Relaxed point defects in MgCd3Te4 (I-42m)

Each is one defect in a periodic cell, named by the atoms that it adds and removes. Nearby atoms may have rearranged, and its site needn't be the most stable one. Unless it was free, the lattice is the bulk crystal's, which may come from another functional.

One Te vacancy (Cd18Mg6Te23, charge +2), relaxed in r2SCAN:
47
Lattice="3.2663 -9.799 -6.5316 3.2663 9.799 -6.5316 9.799 -3.2663 6.5316" pbc="T T T"
Cd 6.542 -3.301 -9.87
Cd 10.203 -0.4 -9.374
Cd 6.142 3.67 -9.385
Te 4.848 -4.865 -8.186
Te 8.13 -1.707 -8.115
Te 4.851 1.594 -8.123
Cd 6.951 -6.129 -6.931
Mg 9.805 -3.283 -6.492
Mg 3.305 -3.211 -6.547
Cd 6.572 0.033 -6.479
Cd 13.047 -0.015 -6.477
Mg 9.787 3.247 -6.506
Cd 6.507 6.493 -6.475
Te 14.686 -4.883 -4.887
Te 4.882 -1.62 -4.931
Te 11.383 -1.632 -4.91
Te 8.217 1.652 -4.898
Te 4.878 4.82 -4.919
Te 8.207 -4.862 -4.832
Cd 9.878 -6.563 -3.285
Cd 12.998 -3.252 -3.286
Cd 6.51 -3.186 -3.277
Cd 3.238 0.023 -3.322
Cd 6.578 3.255 -3.267
Cd 9.806 0.011 -3.223
Te 11.401 -11.4 -1.663
Te 1.671 -1.659 -1.655
Te 8.196 -8.1 -1.589
Te 4.97 -4.874 -1.587
Te 11.453 -4.921 -1.619
Te 8.146 -1.61 -1.614
Te 4.938 1.567 -1.648
Te 11.481 1.63 -1.62
Te 8.144 4.936 -1.612
Mg 12.662 6.131 -0.437
Cd 9.776 -3.289 -0.028
Mg 6.578 0.018 -0.001
Mg 13.029 -0.024 0
Cd 9.793 3.253 -0.019
Te 11.479 -8.127 1.553
Te 8.143 -4.926 1.598
Te 4.922 -1.608 1.563
Te 11.424 -1.64 1.579
Te 8.175 1.602 1.601
Cd 9.791 -6.541 3.213
Cd 6.517 -3.292 3.217
Cd 9.824 -0.032 3.212

One interstitial Te atom (Cd18Mg6Te25, charge -2), loosely relaxed in r2SCAN:
49
Lattice="3.2663 -9.799 -6.5316 3.2663 9.799 -6.5316 9.799 -3.2663 6.5316" pbc="T T T"
Cd 6.563 -3.256 -9.838
Cd 6.408 3.192 -9.81
Te 4.911 -4.924 -8.251
Te 8.196 -1.618 -8.178
Te 4.743 1.669 -8.118
Cd 6.514 -6.647 -6.643
Cd 13.053 -0.029 -6.567
Cd 6.518 0.056 -6.551
Mg 9.798 -3.255 -6.543
Mg 9.743 3.307 -6.447
Cd 6.557 6.456 -6.436
Te 8.075 -4.892 -5.073
Te 4.824 -1.732 -5.134
Te 14.704 -4.913 -4.972
Te 4.842 -8.213 -4.94
Te 11.374 -1.619 -4.905
Te 8.162 1.652 -4.86
Te 4.812 4.797 -4.945
Te 11.126 -7.796 -4.468
Cd 6.246 -3.482 -3.52
Cd 6.58 -9.807 -3.33
Cd 13.046 -3.297 -3.324
Cd 6.483 3.266 -3.237
Cd 9.807 6.511 -3.227
Cd 9.747 -0.014 -3.062
Cd 9.468 -6.202 -3.006
Cd 3.756 -0.247 -2.961
Te 7.801 -1.88 -1.955
Te 11.709 1.927 -1.957
Te 11.5 -11.422 -1.667
Te 4.811 -5.033 -1.626
Te 8.16 4.89 -1.587
Te 8.019 -8.141 -1.517
Te 11.369 -4.728 -1.537
Te 1.743 -1.646 -1.546
Te 5.2 1.554 -1.39
Mg 13.022 -6.55 -0.234
Mg 12.729 -0.018 0.026
Cd 9.749 3.056 0.039
Cd 9.886 -2.908 0.081
Te 9.818 -0.033 0.125
Mg 6.967 -0.007 0.15
Te 11.531 -8.154 1.465
Te 8.174 -4.743 1.485
Te 5.015 -1.6 1.587
Te 11.951 -1.918 2.061
Cd 10.024 -6.279 2.989
Cd 9.874 -0.03 3.047
Mg 9.8 -3.302 6.468

One interstitial Te atom (Cd18Mg6Te25, charge -1, atomic moments summing to 0.6 μB), loosely relaxed in r2SCAN:
49
Lattice="3.2663 -9.799 -6.5316 3.2663 9.799 -6.5316 9.799 -3.2663 6.5316" pbc="T T T"
Cd 6.518 -3.228 -9.85
Te 4.864 1.778 -8.259
Te 8.16 -1.577 -8.221
Te 4.924 -4.836 -8.129
Cd 6.581 -6.635 -6.657
Mg 9.791 -3.191 -6.623
Cd 6.434 0.06 -6.605
Cd 13.004 0.048 -6.502
Mg 9.735 3.289 -6.505
Cd 6.54 6.499 -6.461
Te 2.659 0.808 -5.241
Te 8.127 -4.843 -5.125
Te 4.905 -8.176 -4.989
Te 14.697 -4.836 -4.951
Te 4.964 -1.776 -4.985
Te 11.353 -1.613 -4.934
Te 8.112 1.667 -4.946
Te 4.797 4.84 -4.938
Te 11.155 -7.732 -4.763
Cd 3.262 -6.519 -3.378
Cd 6.455 -3.46 -3.405
Cd 6.567 -9.793 -3.343
Cd 13.05 -3.21 -3.293
Cd 9.705 0.009 -3.261
Cd 6.459 3.25 -3.274
Cd 9.484 -6.255 -3.15
Cd 3.608 -0.196 -2.897
Te 8.017 -1.777 -1.878
Te 11.401 -4.874 -1.69
Te 11.423 1.725 -1.728
Te 8.116 4.965 -1.684
Te 11.39 -11.414 -1.561
Te 8.056 -8.117 -1.592
Te 4.862 -4.952 -1.625
Te 1.617 -1.655 -1.555
Te 5.198 1.523 -1.428
Mg 13.035 -6.46 -0.074
Cd 9.785 -3.233 -0.016
Mg 12.835 -0.026 0.027
Cd 9.741 3.302 -0.013
Mg 7.041 -0.076 0.149
Te 9.95 -0.552 0.947
Te 11.455 -8.082 1.544
Te 5.003 -1.553 1.539
Te 8.122 -4.876 1.581
Cd 9.807 -6.472 3.199
Cd 6.521 -3.214 3.241
Cd 9.494 0.359 3.489
Mg 9.794 -3.246 6.509

Te in place of one Mg atom (Cd18Mg5Te25, charge +2), relaxed in r2SCAN:
48
Lattice="3.2663 -9.799 -6.5316 3.2663 9.799 -6.5316 9.799 -3.2663 6.5316" pbc="T T T"
Cd 6.629 -3.326 -9.737
Cd 9.858 -0.09 -9.724
Cd 6.434 3.319 -9.721
Te 4.867 -4.852 -8.142
Te 8.171 -1.642 -8.115
Te 4.881 1.633 -8.118
Cd 6.605 -6.458 -6.615
Mg 9.777 -3.278 -6.524
Cd 6.532 0.003 -6.483
Cd 12.98 0.076 -6.451
Mg 9.781 3.256 -6.537
Cd 6.608 6.444 -6.445
Te 8.173 -4.877 -4.9
Te 4.877 -1.664 -4.906
Te 11.383 -1.651 -4.926
Te 8.188 1.659 -4.916
Te 4.877 4.851 -4.918
Te 4.961 -8.094 -4.827
Te 14.609 -4.989 -4.81
Cd 9.798 -6.517 -3.269
Cd 6.542 -3.249 -3.26
Cd 9.772 -0.001 -3.27
Cd 3.34 0.083 -3.328
Cd 12.971 3.201 -3.335
Cd 6.546 3.251 -3.27
Cd 9.743 6.453 -3.33
Cd 12.982 -3.176 -3.202
Te 11.346 -11.316 -1.73
Te 1.727 -1.731 -1.714
Te 8.139 -8.125 -1.635
Te 4.93 -4.924 -1.638
Te 11.445 -4.921 -1.622
Te 8.149 -1.613 -1.618
Te 4.94 1.613 -1.604
Te 11.449 1.591 -1.62
Te 8.123 4.932 -1.616
Cd 9.726 3.199 -0.094
Mg 13.063 -6.493 -0.006
Cd 9.792 -3.266 -0.031
Mg 6.561 -0.003 -0.013
Mg 13.062 -0.008 -0.007
Te 13.054 6.522 -0.014
Te 11.466 -8.128 1.599
Te 8.147 -4.918 1.582
Te 4.934 -1.598 1.602
Te 11.45 -1.629 1.587
Te 8.136 1.62 1.625
Cd 9.899 0.066 3.179

Te in place of one Mg atom (Cd18Mg5Te25, charge +1, atomic moments summing to 0.6 μB), loosely relaxed in r2SCAN:
48
Lattice="3.2663 -9.799 -6.5316 3.2663 9.799 -6.5316 9.799 -3.2663 6.5316" pbc="T T T"
Cd 6.66 -3.322 -9.702
Te 4.898 -4.856 -8.115
Te 8.223 -1.615 -8.122
Te 4.91 1.677 -8.123
Cd 6.535 -6.53 -6.505
Mg 9.804 -3.264 -6.53
Mg 3.271 -3.23 -6.536
Cd 6.548 0.009 -6.51
Cd 12.976 0.108 -6.45
Cd 6.627 6.436 -6.454
Te 4.871 -8.185 -4.926
Te 8.189 -4.863 -4.919
Te 4.907 -1.654 -4.919
Te 11.396 -1.638 -4.909
Te 8.198 1.666 -4.909
Te 4.889 4.854 -4.909
Te 14.557 -5.047 -4.705
Cd 6.526 -9.768 -3.269
Cd 3.284 -6.537 -3.264
Cd 9.793 -6.498 -3.263
Cd 6.564 -3.251 -3.259
Cd 3.374 0.095 -3.325
Cd 13.05 3.206 -3.319
Cd 6.564 3.263 -3.251
Cd 9.747 6.53 -3.311
Cd 12.999 -3.158 -3.168
Cd 9.788 0.016 -3.25
Te 11.294 -11.223 -1.76
Te 1.828 -1.778 -1.767
Te 8.128 -8.104 -1.63
Te 4.956 -4.931 -1.636
Te 11.435 -4.906 -1.597
Te 8.158 -1.605 -1.603
Te 4.941 1.645 -1.59
Te 11.458 1.623 -1.606
Te 8.161 4.938 -1.606
Te 12.69 6.16 -0.356
Mg 6.537 -6.518 0.015
Cd 9.778 -3.266 0.016
Mg 6.526 -0.018 -0.013
Mg 13.066 0.004 -0.006
Cd 9.724 3.197 -0.023
Te 11.494 -8.146 1.599
Te 8.148 -4.91 1.639
Te 4.896 -1.588 1.608
Te 11.457 -1.61 1.603
Te 8.098 1.598 1.63
Cd 9.902 0.099 3.201

Mg in place of one Te atom (Cd18Mg7Te23, charge +2), relaxed in r2SCAN:
48
Lattice="3.2663 -9.799 -6.5316 3.2663 9.799 -6.5316 9.799 -3.2663 6.5316" pbc="T T T"
Cd 6.566 -3.401 -9.653
Cd 6.04 3.602 -9.504
Te 8.264 -1.437 -8.494
Te 4.796 1.567 -8.166
Te 5.057 -5.163 -7.949
Mg 9.718 -3.124 -6.774
Cd 6.626 -0.058 -6.655
Mg 3.398 -3.368 -6.628
Cd 13.04 -0.127 -6.498
Mg 9.781 3.206 -6.439
Cd 6.344 6.605 -6.396
Cd 6.44 -7.177 -6.208
Te 8.198 -4.933 -4.989
Te 4.919 -1.663 -5.032
Te 11.297 -1.682 -4.975
Te 8.115 1.619 -4.919
Te 4.825 4.79 -4.928
Te 14.696 -5.016 -4.841
Cd 6.397 -9.377 -3.956
Mg 6.473 -6.531 -3.394
Cd 12.984 -3.295 -3.378
Cd 6.625 -3.126 -3.378
Cd 3.333 -0.011 -3.359
Cd 9.919 -6.519 -3.26
Cd 9.775 0.023 -3.279
Cd 12.96 3.248 -3.331
Cd 9.67 6.525 -3.261
Cd 6.484 3.234 -3.246
Te 11.406 -11.448 -1.676
Te 8.081 -8.14 -1.692
Te 4.948 -4.926 -1.688
Te 1.632 -1.663 -1.73
Te 11.538 -4.96 -1.602
Te 8.227 -1.673 -1.624
Te 4.925 1.51 -1.602
Te 11.416 1.617 -1.625
Te 8.086 4.885 -1.599
Mg 12.644 6.084 -0.377
Mg 6.591 -0.085 -0.053
Cd 9.842 -3.349 0
Mg 12.983 -0.053 -0.027
Cd 9.724 3.207 0.035
Te 11.384 -8.106 1.485
Te 8.071 -4.878 1.606
Te 11.433 -1.663 1.614
Te 4.873 -1.597 1.551
Te 8.142 1.519 1.648
Cd 9.903 0.016 3.298

Mg in place of one Te atom (Cd18Mg7Te23, charge +4), relaxed in r2SCAN:
48
Lattice="3.2663 -9.799 -6.5316 3.2663 9.799 -6.5316 9.799 -3.2663 6.5316" pbc="T T T"
Cd 6.567 -3.505 -9.917
Mg 6.229 -0.292 -9.487
Cd 10.317 -0.333 -9.423
Cd 6.206 3.797 -9.439
Te 4.856 -4.882 -8.187
Te 8.151 -1.64 -8.154
Te 4.92 1.639 -8.145
Cd 6.961 -6.144 -6.928
Mg 3.335 -3.194 -6.578
Mg 9.886 -3.335 -6.413
Cd 6.623 0.07 -6.217
Te 11.371 -1.523 -4.969
Te 4.983 4.804 -4.976
Te 14.696 -4.864 -4.903
Te 4.872 -1.622 -4.917
Te 8.189 -4.83 -4.849
Te 8.301 1.736 -4.847
Cd 9.876 -6.517 -3.33
Cd 12.794 -3.185 -3.3
Cd 6.542 -3.142 -3.266
Cd 3.268 0.075 -3.318
Cd 9.825 0.045 -3.177
Cd 6.602 3.269 -3.218
Te 11.414 -11.374 -1.71
Te 1.698 -1.638 -1.699
Te 11.564 1.686 -1.663
Te 8.23 -8.048 -1.602
Te 11.451 -4.917 -1.62
Te 5.014 -4.838 -1.592
Te 8.167 -1.57 -1.617
Te 4.969 1.583 -1.648
Te 8.179 5.023 -1.648
Mg 12.647 6.118 -0.568
Cd 9.647 3.117 -0.217
Cd 9.77 -3.265 -0.053
Cd 9.831 -9.779 -0.016
Mg 6.559 -6.512 -0.002
Cd 3.265 -3.257 -0.01
Mg 6.604 0.048 -0.001
Mg 12.97 0.074 0.07
Te 11.501 -8.111 1.501
Te 4.927 -1.587 1.517
Te 11.452 -1.646 1.545
Te 8.164 -4.9 1.571
Te 8.201 1.625 1.616
Cd 9.855 -6.483 3.132
Cd 6.558 -3.233 3.138
Cd 9.865 -0.043 3.179

Mg in place of one Te atom (Cd18Mg7Te23, charge -2), relaxed in r2SCAN:
48
Lattice="3.2663 -9.799 -6.5316 3.2663 9.799 -6.5316 9.799 -3.2663 6.5316" pbc="T T T"
Cd 6.03 2.113 -10.499
Cd 6.54 -3.136 -9.879
Te 4.887 -4.766 -8.27
Te 8.248 -1.662 -8.142
Te 4.751 1.549 -7.976
Cd 5.797 -7.333 -7.045
Mg 9.678 -3.376 -6.462
Cd 6.557 -0.075 -6.513
Mg 3.644 -9.124 -6.252
Te 7.951 -5.128 -4.987
Te 14.839 -4.685 -5.029
Te 8.252 1.644 -4.962
Te 4.918 4.928 -4.972
Te 4.9 -1.74 -4.904
Te 11.421 -1.736 -4.912
Mg 5.574 -7.073 -4.246
Cd 6.352 -9.52 -3.372
Cd 3.301 -0.055 -3.275
Cd 9.851 -0.013 -3.283
Cd 6.605 3.306 -3.35
Cd 9.679 -6.577 -3.244
Cd 6.574 -3.364 -3.22
Cd 13.055 -3.38 -3.218
Te 4.916 -5.18 -1.803
Te 5.027 1.608 -1.752
Te 11.499 -11.401 -1.594
Te 11.391 -4.988 -1.59
Te 8.17 -1.625 -1.621
Te 11.468 1.654 -1.613
Te 8.141 4.968 -1.609
Te 8.27 -8.252 -1.455
Te 1.614 -1.456 -1.459
Cd 3.365 -3.335 -0.179
Mg 13.036 -6.608 0.01
Mg 6.625 -6.525 -0.042
Cd 9.809 -3.269 0.036
Mg 6.498 -0.016 -0.037
Cd 9.867 3.368 0.022
Mg 13.019 0.026 0.057
Cd 9.983 -9.748 0.185
Te 8.098 1.688 1.532
Te 4.848 -1.6 1.567
Te 8.126 -4.88 1.671
Te 11.414 -1.59 1.676
Te 11.579 -8.106 1.857
Cd 9.711 0.12 3.249
Cd 9.877 -6.404 3.343
Cd 6.503 -3.134 3.279

Mg in place of one Te atom (Cd18Mg7Te23, charge -4), relaxed in r2SCAN:
48
Lattice="3.2663 -9.799 -6.5316 3.2663 9.799 -6.5316 9.799 -3.2663 6.5316" pbc="T T T"
Cd 6.48 -3.224 -9.806
Mg 6.973 0.433 -9.729
Te 4.887 -4.847 -8.181
Te 8.122 -1.646 -8.044
Te 4.861 1.543 -8.011
Mg 9.791 -3.285 -6.452
Mg 3.275 3.271 -6.475
Cd 5.987 -7.029 -6.306
Cd 6.46 -0.119 -6.299
Mg 3.893 -9.115 -6.189
Te 8.115 -4.962 -5.028
Te 14.89 -4.643 -4.978
Te 11.479 -1.623 -4.942
Te 8.235 1.659 -4.91
Te 4.905 4.935 -4.931
Te 4.787 -1.764 -4.771
Cd 6.265 -9.143 -4.346
Cd 3.956 -6.783 -4.267
Cd 9.618 -6.586 -3.262
Cd 6.565 3.296 -3.257
Cd 6.556 -3.452 -3.21
Cd 13.05 -3.301 -3.245
Cd 9.877 0.004 -3.247
Cd 3.245 0.004 -3.132
Te 7.975 -8.309 -1.764
Te 4.793 -5.082 -1.735
Te 11.391 -4.972 -1.651
Te 8.16 -1.636 -1.648
Te 4.962 1.674 -1.618
Te 11.489 1.659 -1.568
Te 8.192 4.965 -1.587
Te 11.577 -11.506 -1.51
Te 1.524 -1.47 -1.457
Cd 9.852 -9.654 -0.131
Mg 6.547 -6.556 -0.146
Cd 3.389 -3.231 -0.119
Mg 13.017 -6.584 -0.014
Cd 9.787 -3.296 0.018
Mg 6.486 -0.045 -0.03
Cd 9.84 3.331 0.161
Te 11.447 -8.123 1.642
Te 8.114 -4.976 1.581
Te 4.954 -1.632 1.612
Te 11.429 -1.611 1.646
Te 8.076 1.59 1.621
Cd 9.915 -6.442 3.295
Cd 6.619 -3.175 3.275
Cd 9.733 0.026 3.324

Mg in place of one Te atom (Cd18Mg7Te23, charge +1, atomic moments summing to 0.4 μB), relaxed in r2SCAN:
48
Lattice="3.2663 -9.799 -6.5316 3.2663 9.799 -6.5316 9.799 -3.2663 6.5316" pbc="T T T"
Cd 6.553 -3.345 -9.674
Cd 6.037 3.609 -9.523
Te 8.271 -1.451 -8.477
Te 4.801 1.574 -8.157
Te 4.985 -5.091 -8.019
Mg 9.716 -3.129 -6.758
Cd 6.641 -0.078 -6.656
Mg 3.371 -3.334 -6.593
Cd 13.061 -0.136 -6.558
Mg 9.868 3.154 -6.469
Mg 3.345 9.589 -6.475
Cd 6.492 6.565 -6.422
Cd 6.391 -6.981 -6.317
Te 8.261 -4.908 -4.954
Te 4.932 -1.663 -5.005
Te 11.318 -1.675 -4.978
Te 14.703 -4.999 -4.876
Te 8.136 1.625 -4.931
Te 4.845 4.821 -4.94
Cd 5.699 -9.521 -4.598
Mg 6.508 -6.707 -3.476
Cd 13.009 -3.307 -3.385
Cd 6.633 -3.173 -3.364
Cd 3.319 -0.045 -3.317
Cd 9.767 0.004 -3.278
Cd 6.483 3.235 -3.26
Cd 12.942 3.287 -3.301
Cd 9.904 -6.565 -3.189
Cd 9.712 6.567 -3.205
Te 8.064 -8.221 -1.734
Te 5 -5.007 -1.727
Te 1.665 -1.719 -1.705
Te 11.527 -4.934 -1.59
Te 8.186 -1.651 -1.601
Te 4.911 1.536 -1.593
Te 11.414 1.605 -1.622
Te 8.088 4.887 -1.605
Te 11.527 -11.554 -1.542
Cd 9.83 -3.318 0.013
Mg 6.525 -0.087 0.007
Mg 12.994 -0.043 -0.006
Cd 9.737 3.224 0.026
Te 11.349 -8.092 1.49
Te 8.059 -4.859 1.612
Te 11.442 -1.66 1.639
Te 8.138 1.53 1.648
Te 4.819 -1.543 1.654
Cd 9.815 -0.04 3.318

Mg in place of one Te atom (Cd18Mg7Te23, charge -3, atomic moments summing to 0.4 μB), relaxed in r2SCAN:
48
Lattice="3.2663 -9.799 -6.5316 3.2663 9.799 -6.5316 9.799 -3.2663 6.5316" pbc="T T T"
Cd 6.471 -3.246 -9.776
Mg 6.942 0.401 -9.716
Te 4.914 -4.887 -8.128
Te 8.107 -1.644 -8.033
Te 4.874 1.553 -8.009
Mg 9.789 -3.269 -6.461
Mg 3.293 3.277 -6.46
Cd 6.44 -0.124 -6.278
Mg 3.888 -9.131 -6.16
Cd 6.089 -6.972 -6.154
Te 8.137 -4.95 -5.005
Te 14.873 -4.672 -4.959
Te 11.473 -1.614 -4.941
Te 8.221 1.662 -4.911
Te 4.922 4.95 -4.924
Te 4.773 -1.77 -4.759
Cd 6.261 -9.32 -4.368
Cd 3.766 -6.797 -4.344
Cd 9.868 0.019 -3.255
Cd 6.558 3.295 -3.253
Cd 9.649 -6.581 -3.248
Cd 6.548 -3.443 -3.203
Cd 13.055 -3.281 -3.241
Cd 3.27 0.027 -3.133
Te 7.951 -8.315 -1.817
Te 4.774 -5.131 -1.801
Te 11.4 -4.95 -1.652
Te 8.179 -1.64 -1.659
Te 4.945 1.706 -1.586
Te 11.499 1.66 -1.565
Te 8.194 4.98 -1.592
Te 11.579 -11.472 -1.498
Te 1.563 -1.468 -1.447
Mg 6.522 -6.575 -0.167
Cd 9.8 -9.664 -0.138
Cd 3.401 -3.276 -0.137
Mg 6.536 -0.014 -0.062
Mg 13.022 -6.57 -0.036
Cd 9.801 -3.285 0.028
Cd 9.843 3.341 0.103
Te 11.384 -8.075 1.604
Te 8.101 -4.974 1.564
Te 5.017 -1.663 1.554
Te 8.121 1.625 1.612
Te 11.441 -1.606 1.653
Cd 9.878 -6.405 3.317
Cd 6.647 -3.187 3.293
Cd 9.761 0.046 3.323

Cd in place of one Te atom (Cd19Mg6Te23, charge +2), relaxed in r2SCAN:
48
Lattice="3.2663 -9.799 -6.5316 3.2663 9.799 -6.5316 9.799 -3.2663 6.5316" pbc="T T T"
Cd 7.29 0.768 -10.505
Cd 6.52 -3.315 -9.847
Cd 10.019 -0.238 -9.566
Cd 6.3 3.491 -9.577
Te 4.836 -4.882 -8.178
Te 8.115 -1.694 -8.103
Te 4.846 1.595 -8.107
Cd 6.934 -6.147 -6.908
Mg 9.838 -3.264 -6.484
Mg 3.286 -3.236 -6.536
Cd 13.039 -0.006 -6.519
Mg 9.795 3.255 -6.511
Cd 6.518 6.491 -6.512
Cd 6.54 0.017 -6.429
Te 14.689 -4.877 -4.899
Te 4.86 -1.646 -4.905
Te 11.403 -1.62 -4.899
Te 8.216 1.655 -4.897
Te 4.891 4.845 -4.908
Te 8.213 -4.841 -4.847
Cd 9.846 -6.563 -3.28
Cd 12.982 -3.273 -3.266
Cd 6.505 -3.209 -3.255
Cd 3.23 0.019 -3.303
Cd 6.575 3.254 -3.263
Cd 9.793 0.004 -3.217
Te 11.428 -11.408 -1.637
Te 8.154 -8.117 -1.618
Te 4.949 -4.917 -1.609
Te 11.437 -4.938 -1.609
Te 1.657 -1.637 -1.628
Te 8.133 -1.612 -1.6
Te 4.939 1.569 -1.643
Te 11.478 1.63 -1.625
Te 8.141 4.949 -1.617
Mg 12.867 6.339 -0.237
Cd 9.773 3.243 -0.054
Cd 9.774 -3.284 -0.019
Mg 6.563 0.015 0.018
Mg 13.034 0.02 0.019
Te 11.458 -8.143 1.57
Te 8.141 -4.921 1.608
Te 4.909 -1.617 1.577
Te 11.439 -1.633 1.576
Te 8.17 1.615 1.609
Cd 9.798 -6.523 3.24
Cd 6.535 -3.274 3.245
Cd 9.812 -0.041 3.206

Cd in place of one Te atom (Cd19Mg6Te23, charge +4), relaxed in r2SCAN:
48
Lattice="3.2663 -9.799 -6.5316 3.2663 9.799 -6.5316 9.799 -3.2663 6.5316" pbc="T T T"
Cd 6.559 -3.504 -9.921
Cd 6.232 -0.297 -9.511
Cd 10.294 -0.327 -9.403
Cd 6.209 3.788 -9.427
Te 4.856 -4.882 -8.191
Te 8.183 -1.677 -8.114
Te 4.914 1.672 -8.093
Cd 6.961 -6.144 -6.933
Mg 3.338 -3.194 -6.581
Mg 9.939 -3.382 -6.363
Cd 6.64 0.053 -6.218
Te 14.648 -4.912 -4.953
Te 11.392 -1.523 -4.956
Te 4.99 4.819 -4.978
Te 4.874 -1.622 -4.921
Te 8.305 1.735 -4.851
Te 8.18 -4.836 -4.842
Cd 9.872 -6.519 -3.326
Cd 12.816 -3.175 -3.274
Cd 6.535 -3.139 -3.262
Cd 3.275 0.079 -3.327
Cd 9.822 0.037 -3.184
Cd 6.598 3.266 -3.232
Te 11.412 -11.368 -1.707
Te 1.701 -1.625 -1.703
Te 4.973 1.587 -1.655
Te 11.572 1.684 -1.689
Te 8.182 5.023 -1.667
Te 8.228 -8.043 -1.598
Te 11.455 -4.919 -1.623
Te 5.018 -4.833 -1.584
Te 8.166 -1.57 -1.617
Mg 12.637 6.111 -0.571
Cd 9.601 3.062 -0.284
Cd 9.769 -3.272 -0.06
Cd 9.832 -9.767 -0.015
Mg 6.562 -6.505 0.005
Cd 3.271 -3.24 -0.015
Mg 6.6 0.048 -0.004
Mg 12.937 0.115 0.103
Te 11.514 -8.111 1.504
Te 4.914 -1.562 1.522
Te 11.447 -1.648 1.543
Te 8.162 -4.889 1.578
Te 8.195 1.622 1.615
Cd 9.873 -6.47 3.12
Cd 6.556 -3.204 3.128
Cd 9.863 -0.045 3.177

Cd in place of one Te atom (Cd19Mg6Te23, charge -2), relaxed in r2SCAN:
48
Lattice="3.2663 -9.799 -6.5316 3.2663 9.799 -6.5316 9.799 -3.2663 6.5316" pbc="T T T"
Cd 6.49 -3.373 -9.571
Te 8.266 -1.508 -8.368
Te 5.047 1.807 -8.317
Te 4.989 -5.072 -7.855
Mg 9.723 -3.17 -6.665
Cd 6.544 -0.004 -6.683
Mg 3.325 -3.248 -6.567
Mg 3.325 3.191 -6.602
Cd 6.446 6.476 -6.475
Cd 6.229 -6.734 -5.228
Te 11.423 -1.67 -4.979
Te 4.925 -1.603 -4.917
Te 8.139 1.658 -4.929
Te 4.801 4.821 -4.863
Cd 4.241 -8.725 -4.825
Te 14.504 -5.179 -4.806
Te 8.282 -4.752 -4.848
Cd 6.847 -9.321 -4.019
Cd 3.685 -6.209 -3.837
Cd 13.164 -3.173 -3.267
Cd 9.828 0.015 -3.349
Cd 13.002 3.248 -3.266
Cd 6.582 -3.194 -3.193
Cd 3.356 0.057 -3.18
Cd 6.395 3.127 -3.185
Cd 9.785 6.439 -3.219
Cd 9.812 -6.442 -3.142
Te 1.601 -1.676 -1.66
Te 11.446 -11.554 -1.602
Te 8.135 -8.155 -1.619
Te 4.909 -4.849 -1.588
Te 11.529 -4.813 -1.579
Te 8.227 -1.541 -1.581
Te 11.415 1.589 -1.589
Te 8.075 4.844 -1.601
Te 4.766 1.695 -1.379
Cd 9.82 -9.801 -0.043
Mg 6.499 -6.542 -0.042
Mg 6.466 -0.03 -0.028
Mg 12.762 6.097 -0.049
Cd 9.823 -3.241 0.069
Cd 9.587 3.079 0.056
Te 11.349 -8.004 1.512
Te 8.118 -4.942 1.585
Te 5.004 -1.783 1.559
Te 11.491 -1.585 1.66
Te 8.019 1.489 1.771
Cd 9.876 0.026 3.414

Cd in place of one Te atom (Cd19Mg6Te23, charge +3, atomic moments summing to 0.4 μB), relaxed in r2SCAN:
48
Lattice="3.2663 -9.799 -6.5316 3.2663 9.799 -6.5316 9.799 -3.2663 6.5316" pbc="T T T"
Cd 6.843 0.311 -10.102
Cd 6.525 -3.414 -9.848
Cd 10.125 -0.275 -9.489
Cd 6.26 3.62 -9.493
Te 4.832 -4.901 -8.167
Te 8.092 -1.671 -8.122
Te 4.888 1.57 -8.133
Cd 6.953 -6.144 -6.915
Mg 9.867 -3.281 -6.466
Mg 3.307 -3.221 -6.545
Cd 13.058 0.004 -6.526
Cd 6.525 6.523 -6.52
Cd 6.557 0.023 -6.328
Te 14.706 -4.866 -4.875
Te 8.212 -4.823 -4.855
Te 4.856 -1.644 -4.891
Te 11.395 -1.585 -4.916
Te 8.248 1.683 -4.888
Te 4.929 4.841 -4.932
Cd 9.855 -6.546 -3.308
Cd 12.889 -3.262 -3.265
Cd 6.528 -3.184 -3.254
Cd 3.248 0.054 -3.304
Cd 6.589 3.259 -3.257
Cd 9.8 0.023 -3.206
Te 11.418 -11.382 -1.681
Te 1.676 -1.635 -1.663
Te 11.523 1.652 -1.654
Te 8.185 -8.086 -1.609
Te 4.982 -4.88 -1.59
Te 11.429 -4.945 -1.601
Te 8.147 -1.587 -1.606
Te 4.96 1.582 -1.647
Te 8.156 4.981 -1.638
Mg 12.751 6.233 -0.403
Cd 9.729 3.192 -0.139
Mg 6.549 -6.526 0.018
Cd 9.773 -3.267 -0.034
Mg 6.584 0.039 0.01
Mg 13.031 0.053 0.021
Te 11.482 -8.141 1.545
Te 11.467 -1.633 1.542
Te 8.153 -4.9 1.595
Te 4.91 -1.583 1.553
Te 8.198 1.629 1.611
Cd 9.827 -6.502 3.183
Cd 6.536 -3.246 3.193
Cd 9.848 -0.049 3.179
